Relaxed structures from a DFT study of AlBrI2 adsorbed on Al-terminated γ-TiAl(110)

They can include metastable forms and reference structures, such as a clean host or a free molecule. Learned potentials proposed many of the starting structures, and made any amorphous part.

A slab (Al49BrI2Ti36), relaxed in rev-vdW-DF2 with the first 48 atoms held:
88
Lattice="12.1905 0 0 -4.0635 11.2331 0 0 0 25" pbc="T T F"
Al 0 1.404 6
Al 4.064 1.404 6
Al 8.127 1.404 6
Al 0 4.212 6
Al 4.064 4.212 6
Al 8.127 4.212 6
Al 0 7.021 6
Al 4.064 7.021 6
Al 8.127 7.021 6
Al 0 9.829 6
Al 4.064 9.829 6
Al 8.127 9.829 6
Ti 2.032 0 7.404
Ti 6.095 0 7.404
Ti 10.159 0 7.404
Ti 2.032 2.808 7.404
Ti 6.095 2.808 7.404
Ti 10.159 2.808 7.404
Ti -2.032 5.617 7.404
Ti 2.032 5.617 7.404
Ti 6.095 5.617 7.404
Ti -2.032 8.425 7.404
Ti 2.032 8.425 7.404
Ti 6.095 8.425 7.404
Al 0 1.404 8.808
Al 4.064 1.404 8.808
Al 8.127 1.404 8.808
Al 0 4.212 8.808
Al 4.064 4.212 8.808
Al 8.127 4.212 8.808
Al 0 7.021 8.808
Al 4.064 7.021 8.808
Al 8.127 7.021 8.808
Al 0 9.829 8.808
Al 4.064 9.829 8.808
Al 8.127 9.829 8.808
Ti 2.032 0 10.212
Ti 6.095 0 10.212
Ti 10.159 0 10.212
Ti 2.032 2.808 10.212
Ti 6.095 2.808 10.212
Ti 10.159 2.808 10.212
Ti -2.032 5.617 10.212
Ti 2.032 5.617 10.212
Ti 6.095 5.617 10.212
Ti -2.032 8.425 10.212
Ti 2.032 8.425 10.212
Ti 6.095 8.425 10.212
Al 0.004 1.404 11.626
Al 4.061 1.397 11.639
Al 8.127 1.408 11.631
Al 0.002 4.216 11.633
Al 4.063 4.209 11.636
Al 8.127 4.212 11.623
Al -0.008 7.027 11.635
Al 4.066 7.012 11.63
Al 8.133 7.033 11.646
Al -0.006 9.824 11.649
Al 4.066 9.834 11.627
Al 8.133 9.821 11.649
Ti 6.101 -0.001 13.05
Ti 10.157 0.003 13.04
Ti 2.029 2.795 13.044
Ti 6.098 2.81 13.041
Ti 10.158 2.822 13.031
Ti -2.025 5.631 13.035
Ti 2.03 5.617 13.048
Ti 2.07 8.425 13.033
Ti 6.068 8.421 13.043
Ti 6.108 5.614 13.056
Ti -2.02 11.214 13.078
Ti -2.05 8.438 13.158
Al -0.014 1.426 14.337
Al 8.126 4.198 14.343
Al 4.07 1.406 14.368
Al 8.135 1.406 14.36
Al -0.002 4.221 14.366
Al 4.065 4.21 14.36
Al 0.037 7.017 14.352
Al 4.068 7.013 14.375
Al 4.069 9.835 14.381
Al 8.059 6.996 14.461
Al 0.093 9.831 14.483
Al 8.003 9.861 14.482
Al -2.117 8.527 15.822
Br 8.445 10.166 16.968
I 8.912 6.48 17.212
I 0.016 9.238 17.323

A slab (Al49BrI2Ti36), relaxed in rev-vdW-DF2 with the first 48 atoms held:
88
Lattice="12.1905 0 0 -4.0635 11.2331 0 0 0 25" pbc="T T F"
Al 0 1.404 6
Al 4.064 1.404 6
Al 8.127 1.404 6
Al 0 4.212 6
Al 4.064 4.212 6
Al 8.127 4.212 6
Al 0 7.021 6
Al 4.064 7.021 6
Al 8.127 7.021 6
Al 0 9.829 6
Al 4.064 9.829 6
Al 8.127 9.829 6
Ti 2.032 0 7.404
Ti 6.095 0 7.404
Ti 10.159 0 7.404
Ti 2.032 2.808 7.404
Ti 6.095 2.808 7.404
Ti 10.159 2.808 7.404
Ti -2.032 5.617 7.404
Ti 2.032 5.617 7.404
Ti 6.095 5.617 7.404
Ti -2.032 8.425 7.404
Ti 2.032 8.425 7.404
Ti 6.095 8.425 7.404
Al 0 1.404 8.808
Al 4.064 1.404 8.808
Al 8.127 1.404 8.808
Al 0 4.212 8.808
Al 4.064 4.212 8.808
Al 8.127 4.212 8.808
Al 0 7.021 8.808
Al 4.064 7.021 8.808
Al 8.127 7.021 8.808
Al 0 9.829 8.808
Al 4.064 9.829 8.808
Al 8.127 9.829 8.808
Ti 2.032 0 10.212
Ti 6.095 0 10.212
Ti 10.159 0 10.212
Ti 2.032 2.808 10.212
Ti 6.095 2.808 10.212
Ti 10.159 2.808 10.212
Ti -2.032 5.617 10.212
Ti 2.032 5.617 10.212
Ti 6.095 5.617 10.212
Ti -2.032 8.425 10.212
Ti 2.032 8.425 10.212
Ti 6.095 8.425 10.212
Al -0.004 1.405 11.639
Al 4.064 1.415 11.618
Al 8.123 1.396 11.649
Al -0.006 4.202 11.639
Al 4.068 4.227 11.632
Al 8.128 4.207 11.636
Al -0.007 7.009 11.629
Al 4.068 7.029 11.627
Al 8.13 7.024 11.634
Al -0.005 9.818 11.616
Al 4.07 9.839 11.631
Al 8.132 9.836 11.637
Ti 6.039 0.007 13.028
Ti 2.06 2.811 13.039
Ti 6.083 2.816 13.039
Ti 2.037 5.617 13.039
Ti 6.095 5.639 13.042
Ti 10.154 5.592 13.05
Ti -2.027 8.418 13.045
Ti 1.99 8.424 13.014
Ti 6.141 8.455 13.047
Ti -1.981 11.23 13.021
Ti 10.159 0.004 13.109
Ti 10.139 2.782 13.083
Al 0.102 1.417 14.347
Al 4.071 1.411 14.372
Al 0.017 4.202 14.365
Al 4.071 4.221 14.361
Al 8.103 4.221 14.356
Al 0.008 7.008 14.364
Al 4.059 6.995 14.422
Al 8.127 7.021 14.369
Al 0 9.818 14.373
Al 3.978 9.877 14.399
Al 7.992 1.431 14.456
Al 8.238 9.827 14.456
Al 10.174 0.122 15.678
I 3.961 8.421 16.812
Br 8.635 1.327 17.123
I 7.848 10.285 17.372

A slab (Al49BrI2Ti36), relaxed in rev-vdW-DF2 with the first 48 atoms held:
88
Lattice="12.1905 0 0 -4.0635 11.2331 0 0 0 25" pbc="T T F"
Al 0 1.404 6
Al 4.064 1.404 6
Al 8.127 1.404 6
Al 0 4.212 6
Al 4.064 4.212 6
Al 8.127 4.212 6
Al 0 7.021 6
Al 4.064 7.021 6
Al 8.127 7.021 6
Al 0 9.829 6
Al 4.064 9.829 6
Al 8.127 9.829 6
Ti 2.032 0 7.404
Ti 6.095 0 7.404
Ti 10.159 0 7.404
Ti 2.032 2.808 7.404
Ti 6.095 2.808 7.404
Ti 10.159 2.808 7.404
Ti -2.032 5.617 7.404
Ti 2.032 5.617 7.404
Ti 6.095 5.617 7.404
Ti -2.032 8.425 7.404
Ti 2.032 8.425 7.404
Ti 6.095 8.425 7.404
Al 0 1.404 8.808
Al 4.064 1.404 8.808
Al 8.127 1.404 8.808
Al 0 4.212 8.808
Al 4.064 4.212 8.808
Al 8.127 4.212 8.808
Al 0 7.021 8.808
Al 4.064 7.021 8.808
Al 8.127 7.021 8.808
Al 0 9.829 8.808
Al 4.064 9.829 8.808
Al 8.127 9.829 8.808
Ti 2.032 0 10.212
Ti 6.095 0 10.212
Ti 10.159 0 10.212
Ti 2.032 2.808 10.212
Ti 6.095 2.808 10.212
Ti 10.159 2.808 10.212
Ti -2.032 5.617 10.212
Ti 2.032 5.617 10.212
Ti 6.095 5.617 10.212
Ti -2.032 8.425 10.212
Ti 2.032 8.425 10.212
Ti 6.095 8.425 10.212
Al -0.002 1.406 11.639
Al 4.064 1.395 11.619
Al 8.123 1.413 11.646
Al 0.002 4.205 11.641
Al 4.062 4.223 11.617
Al 8.133 4.203 11.63
Al -0.001 7.012 11.633
Al 4.064 7.03 11.628
Al 8.128 7.021 11.628
Al -0.001 9.819 11.629
Al 4.065 9.836 11.633
Al 8.126 9.833 11.642
Ti 2.087 2.814 13.027
Ti 6.044 2.802 13.028
Ti -2.003 5.59 13.048
Ti 6.067 5.622 13.013
Ti -2.034 8.411 13.045
Ti 2.032 8.422 13.037
Ti 6.097 8.45 13.048
Ti -2.004 11.23 13.039
Ti 2.014 11.222 13.042
Ti 10.144 0.028 13.069
Ti 10.151 2.803 13.108
Ti 2.038 5.617 13.052
Al 0.097 1.392 14.341
Al 4.072 1.396 14.372
Al 8.003 1.378 14.448
Al 4.074 4.224 14.374
Al 8.039 4.164 14.41
Al -0.004 7.02 14.363
Al 4.08 7.028 14.364
Al 8.119 7.063 14.43
Al -0.001 9.815 14.361
Al 4.05 9.823 14.354
Al 8.14 9.85 14.366
Al 0.109 4.218 14.461
Al 10.191 2.723 15.68
I 8.023 5.634 16.815
Br -0.385 3.877 17.107
I 8.675 1.396 17.384

A slab (Al49BrI2Ti36), relaxed in rev-vdW-DF2 with the first 48 atoms held:
88
Lattice="12.1905 0 0 -4.0635 11.2331 0 0 0 25" pbc="T T F"
Al 0 1.404 6
Al 4.064 1.404 6
Al 8.127 1.404 6
Al 0 4.212 6
Al 4.064 4.212 6
Al 8.127 4.212 6
Al 0 7.021 6
Al 4.064 7.021 6
Al 8.127 7.021 6
Al 0 9.829 6
Al 4.064 9.829 6
Al 8.127 9.829 6
Ti 2.032 0 7.404
Ti 6.095 0 7.404
Ti 10.159 0 7.404
Ti 2.032 2.808 7.404
Ti 6.095 2.808 7.404
Ti 10.159 2.808 7.404
Ti -2.032 5.617 7.404
Ti 2.032 5.617 7.404
Ti 6.095 5.617 7.404
Ti -2.032 8.425 7.404
Ti 2.032 8.425 7.404
Ti 6.095 8.425 7.404
Al 0 1.404 8.808
Al 4.064 1.404 8.808
Al 8.127 1.404 8.808
Al 0 4.212 8.808
Al 4.064 4.212 8.808
Al 8.127 4.212 8.808
Al 0 7.021 8.808
Al 4.064 7.021 8.808
Al 8.127 7.021 8.808
Al 0 9.829 8.808
Al 4.064 9.829 8.808
Al 8.127 9.829 8.808
Ti 2.032 0 10.212
Ti 6.095 0 10.212
Ti 10.159 0 10.212
Ti 2.032 2.808 10.212
Ti 6.095 2.808 10.212
Ti 10.159 2.808 10.212
Ti -2.032 5.617 10.212
Ti 2.032 5.617 10.212
Ti 6.095 5.617 10.212
Ti -2.032 8.425 10.212
Ti 2.032 8.425 10.212
Ti 6.095 8.425 10.212
Al 0.001 1.415 11.618
Al 4.059 1.397 11.648
Al 8.122 1.404 11.64
Al 0.004 4.226 11.633
Al 4.065 4.208 11.635
Al 8.121 4.202 11.639
Al 0.005 7.028 11.627
Al 4.067 7.024 11.634
Al 8.12 7.008 11.628
Al 0.007 9.838 11.63
Al 4.068 9.835 11.638
Al 8.123 9.818 11.616
Ti 1.978 0.006 13.027
Ti 2.02 2.816 13.039
Ti 10.187 2.809 13.04
Ti -2.027 5.615 13.039
Ti 2.03 5.638 13.041
Ti 6.092 5.592 13.05
Ti -2.071 8.422 13.014
Ti 6.1 8.418 13.046
Ti 2.076 8.454 13.047
Ti 6.148 11.229 13.023
Ti 6.091 0.003 13.11
Ti 6.075 2.782 13.082
Al 8.227 1.415 14.347
Al 0.009 1.41 14.373
Al 0.007 4.219 14.361
Al 4.039 4.221 14.355
Al 8.143 4.2 14.365
Al -0.006 6.994 14.422
Al 4.063 7.02 14.369
Al 8.136 7.007 14.365
Al 8.129 9.817 14.373
Al -0.086 9.875 14.4
Al 3.929 1.431 14.457
Al 4.173 9.827 14.456
Al 6.109 0.116 15.679
I -0.097 8.418 16.813
Br 4.577 1.323 17.126
I 3.786 10.276 17.371
